Relaxed structures from a DFT study of interstitial H near the interface of HfO2/SiO2 on Si0.75Ge0.25(001) strained to Si

They can include metastable forms and reference structures, such as a clean host or a free molecule. Learned potentials proposed many of the starting structures, and made any amorphous part.

A periodic cell (Ge22H5Hf33O130Si100, charge +1), relaxed in r2SCAN:
290
Lattice="10.8885 0 0 0 10.8885 0 1.0626 -0.3853 38.1647" pbc="T T T"
O 2.834 2.787 0.103
Si 4.028 3.909 0.187
O 8.306 8.158 0.157
Si 9.481 9.283 0.19
Si 1.554 1.79 0.287
Si 2 7.074 0.272
Si 4.084 9.405 0.259
Si 7.2 6.998 0.394
Si 7.508 1.804 0.456
Si 9.138 3.588 0.47
Ge 2.747 0.049 1.457
Si 0.25 8.146 1.489
Si 8.532 0.073 1.628
Si 5.705 2.844 1.554
Si 3.065 5.531 1.632
Ge 5.581 8.193 1.636
Ge 8.301 5.402 1.725
Ge 0.056 2.778 1.764
Si 4.091 1.58 2.709
Ge 1.552 4.238 2.985
Si 9.833 6.776 2.951
Si 1.521 9.524 2.971
Ge 7.088 9.569 2.953
Si 6.929 4.103 3.14
Si 4.344 6.806 3.111
Si 9.782 1.299 3.175
H 4.791 0.515 3.655
Si 8.368 2.72 4.422
Ge 2.901 2.775 4.382
Si 0.214 5.51 4.444
Ge 8.448 8.126 4.362
Si 2.923 8.195 4.367
Si 5.663 5.478 4.517
Si 0.265 10.841 4.471
Si 5.859 10.701 4.625
Si 1.599 1.348 5.811
Si 7.04 1.411 5.823
Si 4.28 4.11 5.792
Si 9.755 4.09 5.791
Si 7.062 6.815 5.837
Si 1.58 6.853 5.767
Si 9.762 9.511 5.785
Si 4.279 9.471 5.853
Si 2.98 0.039 7.192
Ge 8.394 -0.017 7.177
Si 0.228 2.721 7.171
Ge 5.61 2.723 7.177
Ge 2.917 5.474 7.173
Si 8.428 5.46 7.186
Si 5.685 8.144 7.223
Ge 11.085 8.142 7.188
Si 4.305 1.362 8.613
Si 9.766 1.365 8.557
Si 1.557 4.096 8.562
Ge 7.017 4.115 8.564
Si 4.325 6.785 8.586
Si 9.738 6.791 8.615
Si 7.024 9.524 8.591
Ge 1.584 9.556 8.564
Si 11.056 -0.011 9.939
Si 2.959 2.787 9.922
Si 5.704 0.019 9.956
Ge 8.372 2.689 9.97
Si 5.649 5.447 9.98
Si 11.107 5.437 9.964
Ge 2.976 8.164 9.978
Si 8.377 8.17 9.967
Si 1.569 1.388 11.157
Si 9.714 4.105 11.305
Si 1.571 6.793 11.344
Si 6.999 6.819 11.314
Si 4.386 9.552 11.309
Si 7.014 1.332 11.418
Si 4.321 4.095 11.386
Si 9.709 9.531 11.377
Ge 2.974 0.097 12.532
Ge 11.064 2.648 12.566
Si 2.986 5.522 12.722
Ge 8.346 5.462 12.718
Si 11.109 8.165 12.703
Si 8.346 -0.038 12.819
Si 5.673 2.715 12.788
Ge 5.692 8.181 12.77
Ge 1.571 4.061 13.902
Si 1.657 9.584 13.892
Si 4.299 1.317 14.105
Si 9.776 1.307 14.084
Si 9.755 6.836 14.101
Si 6.992 4.09 14.184
Si 4.242 6.902 14.202
Ge 7.041 9.512 14.372
Si 0.551 0.16 15.316
Si 2.647 2.492 15.252
Si 8.718 2.953 15.344
Si 10.93 5.199 15.258
Si 3.263 8.756 15.377
Si 5.062 10.403 15.43
Si 5.84 5.746 15.467
Si 8.26 7.821 15.645
O 1.575 1.36 15.749
O 9.827 4.085 15.81
O 7.07 6.736 15.891
H 0.818 5.808 16.357
O 3.065 3.301 16.589
O 8.179 2.174 16.672
O 11.188 10.223 16.713
H 5.307 -0.055 16.836
O 2.471 8.628 16.836
O 5.103 5.409 16.877
O 8.903 8.069 17.133
Si 1.273 9.345 17.698
O 6.474 3.55 18.024
Si 2.59 3.371 18.137
Si 7.852 2.709 18.17
O 1.064 3.964 18.238
O 10.029 5.894 18.153
Si 5.311 4.645 18.282
Si 9.785 7.481 18.376
O 11.219 8.231 18.392
O 2.681 1.887 18.743
O 9.222 3.456 18.657
O 3.826 4.209 18.802
Si 10.498 4.478 18.817
O 1.962 10.254 18.84
O 7.425 1.5 19.126
O 5.951 5.568 19.446
Si 2.061 0.747 19.69
O 8.995 7.721 19.795
O 0.557 1.267 20.042
O 6.655 10.064 20.135
Si 7.519 0.539 20.411
O 10.723 4.733 20.384
O 9.117 0.255 20.584
O 2.921 0.56 21.036
Si 6.38 5.183 20.965
Si 10.378 1.027 21.207
O 7.824 4.524 21.232
Si 9.187 7.985 21.39
Hf 5.987 8.796 21.471
O 5.274 4.15 21.587
O 6.375 6.656 21.665
O 10.358 8.951 21.735
O 7.066 1.204 21.803
O 3.241 5.749 21.816
O 10.019 2.412 22.05
Hf 9.706 4.457 21.991
O 4.136 8.223 22.035
O 9.314 6.575 22.243
O 7.847 8.568 22.213
O 2.842 3.132 22.317
Si 3.878 4.356 22.344
O 1.537 7.689 22.303
O 11.031 0.275 22.489
Si 3.001 7.176 22.522
O 5.378 10.273 22.731
Hf 3.137 1.027 22.947
O 11.281 4.81 23.3
Hf 0.682 9.227 23.276
O 2.572 9.947 23.445
Hf 7.569 6.632 23.49
Hf 6.566 0.843 23.691
O 4.892 1.954 23.737
O 1.577 1.808 23.888
O 3.829 4.591 24.002
O 6.457 5.003 23.972
Hf 10.422 1.534 24.108
O 8.848 4.857 24.104
O 8.395 1.977 24.158
O 3.333 7.198 24.199
O 5.866 7.611 24.192
Hf 1.834 3.823 24.325
Hf 4.424 9.186 24.279
O 11.449 7.822 24.812
Hf 10.417 6.027 24.885
O 8.718 7.448 24.941
O 10.622 10.596 24.885
O 6.204 10.141 25.046
Hf 5.024 5.918 25.134
O 3.7 0.334 25.208
Hf 7.49 3.6 25.163
O 10.984 3.069 25.408
O 1.366 5.474 25.621
O 6.568 1.665 25.701
Hf 4.528 2.197 25.87
O 2.702 3.006 26.053
O 5.574 4.008 26.084
Hf 2.14 7.312 26.16
O 3.7 8.767 26.181
O 6.684 6.269 26.474
O 3.745 6.018 26.662
O 8.588 9.764 26.674
O 9.774 5.989 26.76
Hf 6.806 -0.252 26.908
Hf 8.283 7.581 26.933
Hf 10.506 10.416 26.936
O 1.438 0.772 27.003
O 1.264 9.115 27.019
Hf 3.004 10.471 27.049
O 7.981 3.752 27.058
O 9.908 1.448 27.182
Hf 0.921 2.712 27.301
O 4.672 0.889 27.505
O 6.481 8.808 27.709
Hf 6.492 4.912 28.038
O 1.922 6.894 28.223
O 9.958 7.938 28.172
O 7.249 1.126 28.344
O 10.373 3.907 28.354
Hf 8.859 2.491 28.523
O 2.222 3.784 28.472
O 4.885 3.664 28.604
Hf 3.36 5.465 28.64
O 8.007 6.165 28.698
Hf 9.939 5.85 28.896
O 5.205 6.382 29.001
O 2.753 9.71 29.013
O 10.6 10.328 29.024
Hf 0.817 8.507 29.123
Hf 5.578 1.875 29.343
O 0.903 1.861 29.501
Hf 5.75 8.319 29.535
O 7.278 3.463 29.551
O 5.388 10.472 29.805
O 3.712 1.5 30.051
Hf 2.337 2.96 30.347
O 11.047 6.936 30.272
O 9.254 1.877 30.426
O 2.885 5.108 30.533
O 7.367 8.196 30.518
Hf 10.877 0.485 30.729
Hf 3.587 10.353 30.661
O 9.514 4.663 30.884
O 4.386 8.461 31.042
O 0.905 9.358 31.036
O 5.833 2.498 31.384
Hf 7.907 3.239 31.534
O 1.929 0.853 31.75
O 1.032 3.685 31.802
Si 10.554 4.503 32.098
Si 7.689 8.405 32.084
O 3.478 3.374 32.225
O 7.059 4.926 32.227
Hf 11.141 7.865 32.278
O 9.862 0.089 32.429
O 2.369 7.209 32.411
O 9.149 7.848 32.368
O 7.436 9.954 32.453
Hf 2.488 5.18 32.596
Si 4.812 2.595 32.652
O 7.787 1.71 32.789
O 11.21 5.809 32.774
O 6.479 7.591 32.905
O 3.195 9.834 32.854
O 4.244 1.118 33.049
Si 8.386 0.245 33.06
Si 2.732 0.472 33.132
O 4.704 5.939 33.09
Hf 4.035 7.948 33.097
O 9.728 3.59 33.202
Si 6.352 5.939 33.231
O 5.426 3.318 33.986
O 11.19 8.71 34.085
O 1.903 0.788 34.45
O 2.417 5.181 34.57
O 8.236 0.056 34.69
O 7.159 5.843 34.655
Si 9.95 3.44 34.852
O 3.398 7.602 34.971
O 11.482 2.903 35.191
O 8.775 2.502 35.42
O 9.609 4.911 35.418
O 9.243 7.47 35.409
Si 1.928 1.984 35.545
O 3.468 2.547 35.483
Si 5.093 2.801 35.503
Si 10.749 8.128 35.508
Si 8.465 6.063 35.6
Si 2.423 6.437 35.579
Si 7.786 1.235 35.69
O 6.175 1.576 35.676
O 11.807 6.966 35.896
O 5.414 3.81 36.757
O 10.808 9.207 36.766
O 1.812 1.312 37.023
O 2.842 5.863 37.057
O 7.855 5.991 37.114
O 8.111 0.755 37.199
H 5.814 9.594 37.228
H 10.718 3.638 37.326
O 4.043 7.911 37.965

A periodic cell (Ge22H5Hf33O130Si100, net moment 1 μB), relaxed in r2SCAN:
290
Lattice="10.8885 0 0 0 10.8885 0 1.0626 -0.3853 38.1647" pbc="T T T"
O 2.867 2.738 0.069
O 8.314 8.145 0.133
Si 4.034 3.882 0.205
Si 9.472 9.287 0.204
Si 1.571 1.778 0.313
Si 2.003 7.045 0.281
Si 4.041 9.385 0.292
Si 7.202 6.997 0.41
Si 7.545 1.864 0.456
Si 9.192 3.617 0.46
Ge 2.698 0.022 1.495
Si 0.254 8.144 1.494
H 5.476 0.118 1.573
Si 8.507 0.077 1.635
Si 5.729 2.872 1.555
Si 3.059 5.502 1.643
Ge 8.315 5.4 1.737
Ge 5.59 8.2 1.658
Ge 0.079 2.789 1.778
Si 4.627 1.028 2.499
Si 9.86 6.752 2.949
Ge 1.619 4.166 3.017
Si 1.494 9.517 2.997
Ge 7.081 9.571 2.995
Si 6.928 4.111 3.148
Si 4.344 6.796 3.108
Si 9.78 1.3 3.168
Ge 3.022 2.647 4.323
Si 5.651 0.012 4.392
Si 8.354 2.711 4.424
Ge 8.467 8.117 4.37
Si 2.921 8.195 4.367
Si 0.255 -0.037 4.49
Si 0.244 5.467 4.452
Si 5.652 5.472 4.528
Si 1.618 1.369 5.798
Si 6.986 1.369 5.759
Si 4.261 4.077 5.772
Si 9.746 4.08 5.785
Si 1.585 6.846 5.76
Si 7.059 6.819 5.83
Si 4.293 9.542 5.772
Si 9.759 9.513 5.794
Ge 8.361 -0.005 7.146
Si 2.972 0.034 7.174
Si 0.225 2.721 7.165
Ge 5.623 2.719 7.155
Ge 2.92 5.47 7.168
Si 8.421 5.46 7.18
Ge 0.201 8.142 7.186
Si 5.673 8.19 7.169
Si 9.751 1.358 8.531
Si 4.336 6.808 8.549
Si 4.305 1.363 8.589
Si 1.555 4.095 8.553
Ge 7.016 4.107 8.553
Si 9.737 6.789 8.604
Si 7.017 9.528 8.571
Ge 1.591 9.555 8.557
Si 5.699 0.02 9.943
Si 11.049 -0.011 9.92
Si 2.959 2.783 9.908
Ge 8.372 2.685 9.961
Si 11.106 5.437 9.958
Si 5.648 5.459 9.954
Ge 2.98 8.161 9.967
Si 8.372 8.174 9.95
Si 1.563 1.386 11.141
Si 9.713 4.101 11.294
Si 1.574 6.794 11.335
Si 6.998 6.82 11.298
Si 4.386 9.552 11.299
Si 7.012 1.331 11.407
Si 4.32 4.103 11.365
Si 9.707 9.532 11.361
Ge 2.967 0.095 12.52
Ge 11.067 2.647 12.557
Si 2.986 5.52 12.713
Ge 8.343 5.462 12.705
Si 11.106 8.167 12.691
Si 8.345 -0.037 12.809
Si 5.67 2.72 12.773
Ge 5.693 8.181 12.76
Ge 1.571 4.061 13.898
Si 1.652 9.584 13.886
Si 4.295 1.32 14.089
Si 9.776 1.308 14.077
Si 9.752 6.836 14.09
Si 6.991 4.09 14.174
Si 4.243 6.901 14.194
Ge 7.043 9.512 14.362
Si 2.646 2.489 15.244
Si 10.926 5.199 15.247
Si 0.551 0.163 15.311
Si 8.718 2.955 15.335
Si 3.263 8.757 15.366
Si 5.061 10.406 15.414
Si 5.843 5.747 15.458
Si 8.258 7.82 15.636
O 1.576 1.361 15.756
O 9.824 4.087 15.813
O 7.07 6.735 15.9
H 0.806 5.809 16.352
O 3.071 3.292 16.589
O 8.181 2.179 16.672
O 11.189 10.23 16.716
H 5.3 -0.051 16.822
O 2.477 8.636 16.836
O 5.109 5.404 16.875
O 8.904 8.065 17.131
Si 1.276 9.348 17.691
O 6.483 3.553 18.043
Si 2.597 3.367 18.133
Si 7.86 2.708 18.168
O 1.072 3.963 18.244
O 10.033 5.894 18.166
Si 5.315 4.646 18.28
Si 9.788 7.484 18.371
O 11.222 8.234 18.391
O 9.23 3.451 18.665
O 2.686 1.889 18.754
O 3.831 4.207 18.802
Si 10.505 4.476 18.817
O 1.959 10.253 18.847
O 7.436 1.499 19.129
O 5.947 5.573 19.451
Si 2.062 0.745 19.692
O 9.002 7.726 19.797
O 0.56 1.268 20.051
O 6.657 10.066 20.143
Si 7.522 0.542 20.415
O 10.728 4.727 20.388
O 9.119 0.254 20.599
O 2.92 0.559 21.043
Si 6.381 5.184 20.965
Si 10.382 1.027 21.216
O 7.825 4.526 21.236
Si 9.191 7.984 21.39
Hf 5.99 8.795 21.474
O 5.277 4.152 21.593
O 6.376 6.656 21.669
O 10.359 8.95 21.747
O 7.066 1.206 21.807
O 3.242 5.75 21.821
Hf 9.71 4.457 21.991
O 4.138 8.224 22.037
O 10.022 2.411 22.06
O 9.317 6.574 22.244
O 7.85 8.566 22.215
O 2.845 3.133 22.324
Si 3.88 4.358 22.349
O 1.539 7.689 22.31
O 11.035 0.275 22.498
Si 3.004 7.178 22.527
O 5.382 10.271 22.737
Hf 3.139 1.026 22.952
O 11.284 4.808 23.306
Hf 0.684 9.227 23.286
Hf 7.573 6.631 23.493
O 2.576 9.946 23.451
Hf 6.569 0.843 23.696
O 4.894 1.953 23.743
O 1.58 1.807 23.893
O 3.83 4.593 24.006
O 6.46 5.003 23.975
Hf 10.425 1.532 24.118
O 8.85 4.858 24.11
O 8.398 1.975 24.164
O 3.337 7.2 24.203
O 5.87 7.611 24.196
Hf 1.836 3.822 24.332
Hf 4.428 9.187 24.286
O 11.452 7.822 24.82
Hf 10.419 6.027 24.892
O 8.72 7.448 24.946
O 10.624 10.594 24.892
Hf 5.029 5.917 25.139
O 6.208 10.141 25.053
O 3.704 0.332 25.215
Hf 7.492 3.6 25.169
O 10.988 3.067 25.415
O 1.369 5.473 25.625
O 6.571 1.665 25.706
Hf 4.532 2.193 25.88
O 2.706 3.004 26.057
O 5.577 4.006 26.085
Hf 2.145 7.31 26.168
O 3.704 8.766 26.188
O 6.688 6.267 26.477
O 3.749 6.017 26.664
O 8.589 9.764 26.68
O 9.778 5.989 26.765
Hf 6.805 -0.252 26.918
Hf 8.286 7.581 26.941
Hf 10.509 10.412 26.947
O 1.443 0.768 27.004
O 1.269 9.113 27.026
O 7.985 3.752 27.061
Hf 3.007 10.467 27.062
O 9.911 1.445 27.189
Hf 0.926 2.708 27.313
O 4.68 0.881 27.509
O 6.482 8.808 27.716
Hf 6.497 4.91 28.045
O 1.932 6.896 28.227
O 9.962 7.94 28.175
O 7.254 1.126 28.349
O 10.378 3.907 28.355
Hf 8.864 2.49 28.533
O 2.228 3.783 28.474
O 4.891 3.66 28.604
Hf 3.366 5.463 28.647
O 8.01 6.168 28.701
Hf 9.942 5.849 28.906
O 5.211 6.38 29.003
O 2.758 9.713 29.024
O 10.605 10.327 29.03
Hf 0.821 8.505 29.135
Hf 5.584 1.874 29.358
O 0.909 1.859 29.499
Hf 5.75 8.319 29.547
O 7.284 3.465 29.556
O 5.396 10.476 29.816
O 3.715 1.5 30.049
O 11.054 6.932 30.269
O 9.265 1.879 30.428
Hf 2.341 2.96 30.353
O 2.893 5.104 30.534
O 7.365 8.193 30.525
Hf 10.883 0.484 30.74
Hf 3.594 10.355 30.677
O 9.518 4.668 30.879
O 4.388 8.463 31.048
O 0.902 9.356 31.043
O 5.832 2.504 31.388
Hf 7.91 3.242 31.548
O 1.93 0.85 31.752
O 1.032 3.684 31.798
Si 10.555 4.504 32.097
Si 7.692 8.397 32.094
O 3.478 3.37 32.226
O 7.057 4.927 32.228
Hf 11.145 7.866 32.298
O 9.862 0.088 32.43
O 2.372 7.206 32.414
O 9.153 7.837 32.361
O 7.443 9.946 32.462
Hf 2.491 5.177 32.608
Si 4.812 2.594 32.663
O 7.784 1.7 32.774
O 11.213 5.809 32.771
O 6.48 7.586 32.912
O 3.19 9.829 32.858
O 4.245 1.107 33.031
Si 8.387 0.241 33.071
Si 2.729 0.47 33.142
O 4.703 5.936 33.094
Hf 4.03 7.943 33.121
O 9.725 3.59 33.193
Si 6.353 5.933 33.244
O 5.425 3.313 33.993
O 11.177 8.719 34.088
O 1.902 0.781 34.456
O 2.41 5.174 34.569
O 8.239 0.064 34.695
O 7.159 5.836 34.661
Si 9.951 3.44 34.854
O 3.386 7.584 34.974
O 11.479 2.891 35.182
O 8.76 2.513 35.392
O 9.615 4.917 35.403
O 9.232 7.473 35.397
O 3.464 2.544 35.464
Si 5.091 2.799 35.521
Si 10.736 8.133 35.519
Si 1.928 1.974 35.565
Si 8.466 6.061 35.614
Si 2.406 6.421 35.596
Si 7.786 1.242 35.703
O 6.173 1.569 35.669
O 11.789 6.96 35.871
O 5.412 3.808 36.762
O 10.807 9.206 36.769
O 1.821 1.304 37.035
O 2.797 5.834 37.065
O 7.864 5.981 37.121
O 8.137 0.788 37.204
H 10.799 3.713 37.339
H 5.782 9.61 37.283
O 4.091 7.822 37.93

A periodic cell (Ge22H5Hf33O130Si100, charge +1), relaxed in r2SCAN:
290
Lattice="10.8885 0 0 0 10.8885 0 1.0626 -0.3853 38.1647" pbc="T T T"
O 2.821 2.769 0.081
O 8.318 8.117 0.137
Si 3.997 3.886 0.191
Si 9.528 9.203 0.189
Si 1.572 1.748 0.316
Si 7.827 1.685 0.341
Si 2.007 7.044 0.275
Si 4.053 9.4 0.271
Si 7.187 6.983 0.381
Si 9.186 3.641 0.486
H 6.476 1.803 1.26
Ge 2.795 0.057 1.536
Si 0.262 8.094 1.505
Ge 5.575 8.19 1.612
Ge 8.262 5.406 1.75
Si 3.066 5.515 1.651
Si 8.607 10.855 1.656
Ge 0.075 2.764 1.776
Si 5.487 2.91 1.792
Si 4.189 1.368 3.013
Ge 1.539 4.237 3.013
Si 9.789 6.796 2.974
Si 1.5 9.519 2.975
Ge 6.988 9.63 2.958
Si 4.331 6.826 3.113
Si 9.766 1.31 3.186
Si 6.924 4.124 3.196
Si 5.594 0.055 4.388
Ge 2.869 2.766 4.416
Si 2.897 8.208 4.377
Ge 8.378 8.18 4.35
Si 0.245 -0.041 4.481
Si 8.333 2.705 4.455
Si 0.177 5.521 4.453
Si 5.624 5.503 4.545
Si 1.552 1.366 5.841
Si 6.954 1.372 5.777
Si 4.24 4.12 5.812
Si 9.72 4.102 5.798
Si 1.552 6.864 5.768
Si 7.028 6.851 5.843
Si 9.722 9.529 5.784
Si 4.269 9.552 5.781
Si 2.951 0.047 7.183
Ge 8.338 0.006 7.154
Ge 5.594 2.728 7.165
Si 11.069 2.738 7.188
Ge 2.884 5.494 7.183
Si 8.393 5.482 7.184
Si 5.638 8.206 7.185
Ge 11.053 8.157 7.181
Si 9.709 1.377 8.549
Si 4.274 1.378 8.603
Si 1.523 4.112 8.566
Ge 6.981 4.132 8.557
Si 4.297 6.831 8.564
Si 9.708 6.807 8.611
Si 6.99 9.543 8.58
Ge 1.55 9.575 8.557
Si 5.671 0.036 9.949
Si 11.016 0.008 9.926
Si 2.929 2.8 9.916
Ge 8.334 2.709 9.969
Si 5.612 5.477 9.961
Si 11.075 5.455 9.965
Ge 2.941 8.183 9.973
Si 8.342 8.188 9.957
Si 1.534 1.402 11.146
Si 9.682 4.12 11.301
Si 1.541 6.811 11.341
Si 6.967 6.835 11.304
Si 4.354 9.568 11.303
Si 6.979 1.349 11.414
Si 4.29 4.119 11.372
Si 9.676 9.548 11.367
Ge 2.939 0.112 12.522
Ge 11.036 2.663 12.559
Si 2.956 5.537 12.716
Ge 8.313 5.479 12.71
Si 11.076 8.184 12.695
Si 8.315 -0.021 12.812
Si 5.639 2.736 12.779
Ge 5.663 8.196 12.763
Ge 1.543 4.075 13.897
Si 1.627 9.598 13.886
Si 4.267 1.332 14.092
Si 9.749 1.32 14.077
Si 9.725 6.852 14.092
Si 6.964 4.104 14.176
Si 4.217 6.913 14.197
Ge 7.014 9.527 14.366
Si 2.62 2.504 15.244
Si 10.901 5.214 15.248
Si 0.525 0.175 15.314
Si 8.692 2.967 15.334
Si 3.236 8.768 15.365
Si 5.032 10.418 15.417
Si 5.816 5.758 15.462
Si 8.234 7.834 15.641
O 1.546 1.377 15.749
O 9.799 4.102 15.804
O 7.042 6.752 15.889
H 0.787 5.825 16.347
O 3.051 3.309 16.581
O 8.157 2.186 16.664
O 11.166 10.237 16.712
H 5.272 -0.036 16.823
O 2.447 8.637 16.827
O 5.09 5.411 16.877
O 8.881 8.072 17.131
Si 1.252 9.354 17.689
O 6.456 3.549 18.037
Si 2.578 3.376 18.129
Si 7.839 2.712 18.165
O 1.051 3.966 18.23
O 10.015 5.899 18.154
Si 5.296 4.649 18.281
Si 9.767 7.487 18.37
O 11.198 8.241 18.387
O 2.674 1.893 18.737
O 9.209 3.459 18.652
O 3.81 4.216 18.8
Si 10.486 4.481 18.809
O 1.947 10.258 18.834
O 7.425 1.497 19.119
O 5.938 5.573 19.446
Si 2.055 0.75 19.68
O 8.982 7.722 19.795
O 11.443 1.274 20.041
O 6.656 10.061 20.131
Si 7.519 0.537 20.404
O 10.716 4.73 20.377
O 9.116 0.251 20.58
O 2.919 0.559 21.026
Si 6.378 5.181 20.959
Si 10.376 1.024 21.204
O 7.822 4.523 21.226
Si 9.184 7.981 21.388
Hf 5.989 8.79 21.463
O 5.276 4.144 21.584
O 6.375 6.651 21.665
O 10.357 8.944 21.733
O 7.067 1.2 21.798
O 3.243 5.744 21.813
Hf 9.704 4.453 21.984
O 4.14 8.217 22.04
O 10.017 2.407 22.05
O 9.313 6.571 22.241
O 7.845 8.564 22.214
O 2.843 3.127 22.314
Si 3.88 4.351 22.34
O 1.54 7.684 22.299
O 11.03 0.269 22.484
Si 3.002 7.17 22.52
O 5.38 10.267 22.725
Hf 3.139 1.02 22.936
O 11.282 4.802 23.295
Hf 0.684 9.222 23.271
O 2.574 9.943 23.44
Hf 7.569 6.624 23.488
Hf 6.569 0.836 23.684
O 4.894 1.945 23.734
O 1.581 1.799 23.882
O 3.831 4.584 23.999
O 6.459 4.992 23.971
Hf 10.424 1.527 24.103
O 8.849 4.85 24.102
O 8.398 1.969 24.157
O 3.333 7.19 24.197
O 5.867 7.599 24.196
Hf 1.836 3.814 24.318
Hf 4.428 9.177 24.273
O 11.452 7.815 24.808
Hf 10.421 6.019 24.878
O 8.72 7.439 24.939
O 10.626 10.589 24.881
O 6.211 10.13 25.039
Hf 5.027 5.907 25.132
O 3.708 0.322 25.208
Hf 7.494 3.592 25.161
O 10.989 3.059 25.405
O 1.369 5.465 25.615
O 6.57 1.655 25.697
Hf 4.532 2.186 25.866
O 2.706 2.997 26.047
O 5.578 3.997 26.085
Hf 2.144 7.302 26.153
O 3.705 8.756 26.177
O 6.69 6.255 26.474
O 3.748 6.008 26.658
O 8.596 9.752 26.671
O 9.78 5.978 26.756
Hf 6.812 -0.263 26.9
Hf 8.288 7.569 26.93
Hf 10.514 10.404 26.93
O 1.446 0.76 27
O 1.27 9.104 27.016
Hf 3.013 10.459 27.046
O 7.986 3.738 27.056
O 9.917 1.437 27.18
Hf 0.93 2.701 27.295
O 4.679 0.879 27.504
O 6.487 8.798 27.704
Hf 6.498 4.899 28.037
O 1.926 6.882 28.218
O 9.965 7.926 28.169
O 7.257 1.112 28.34
O 10.381 3.894 28.351
Hf 8.866 2.478 28.517
O 2.23 3.775 28.467
O 4.892 3.651 28.61
Hf 3.367 5.457 28.634
O 8.015 6.149 28.698
Hf 9.948 5.838 28.889
O 5.212 6.372 28.996
O 2.764 9.695 29.009
O 10.612 10.316 29.021
Hf 0.825 8.495 29.118
Hf 5.587 1.859 29.342
O 0.919 1.849 29.5
Hf 5.759 8.309 29.531
O 7.286 3.447 29.551
O 5.395 10.458 29.805
O 3.722 1.484 30.054
Hf 2.354 2.951 30.34
O 11.055 6.924 30.268
O 9.266 1.861 30.422
O 2.897 5.099 30.529
O 7.378 8.185 30.511
Hf 10.893 0.474 30.722
Hf 3.592 10.336 30.66
O 9.527 4.646 30.884
O 4.397 8.447 31.042
O 0.924 9.345 31.031
O 5.849 2.473 31.39
Hf 7.921 3.222 31.528
O 1.941 0.837 31.755
O 1.052 3.672 31.797
Si 10.573 4.488 32.093
Si 7.704 8.391 32.077
O 3.499 3.364 32.218
O 7.07 4.906 32.221
Hf 11.157 7.85 32.272
O 9.879 0.07 32.422
O 2.384 7.195 32.412
O 9.164 7.837 32.362
O 7.449 9.94 32.45
Hf 2.506 5.167 32.592
Si 4.826 2.579 32.655
O 7.807 1.696 32.795
O 11.226 5.795 32.77
O 6.495 7.576 32.899
O 3.21 9.819 32.858
Si 8.405 0.228 33.05
Si 2.742 0.456 33.137
O 4.253 1.106 33.06
O 4.719 5.924 33.085
Hf 4.049 7.934 33.096
O 9.758 3.569 33.201
Si 6.368 5.923 33.223
O 5.436 3.298 33.995
O 11.207 8.693 34.082
O 1.916 0.765 34.459
O 2.436 5.155 34.567
O 7.179 5.824 34.644
O 8.263 0.041 34.683
Si 9.978 3.428 34.848
O 3.416 7.578 34.97
O 11.498 2.876 35.217
O 8.793 2.497 35.412
O 9.633 4.898 35.413
O 9.26 7.452 35.403
O 3.483 2.518 35.499
Si 5.106 2.776 35.51
Si 10.769 8.103 35.502
Si 1.944 1.948 35.569
Si 8.482 6.044 35.591
Si 2.443 6.411 35.577
Si 7.804 1.232 35.659
O 6.196 1.552 35.675
O 11.823 6.938 35.887
O 5.442 3.773 36.774
O 10.832 9.173 36.77
O 1.825 1.267 37.043
O 2.859 5.835 37.056
O 7.864 5.962 37.101
O 8.151 0.763 37.18
H 5.762 9.601 37.233
H 10.718 3.692 37.326
O 4.001 7.917 37.97
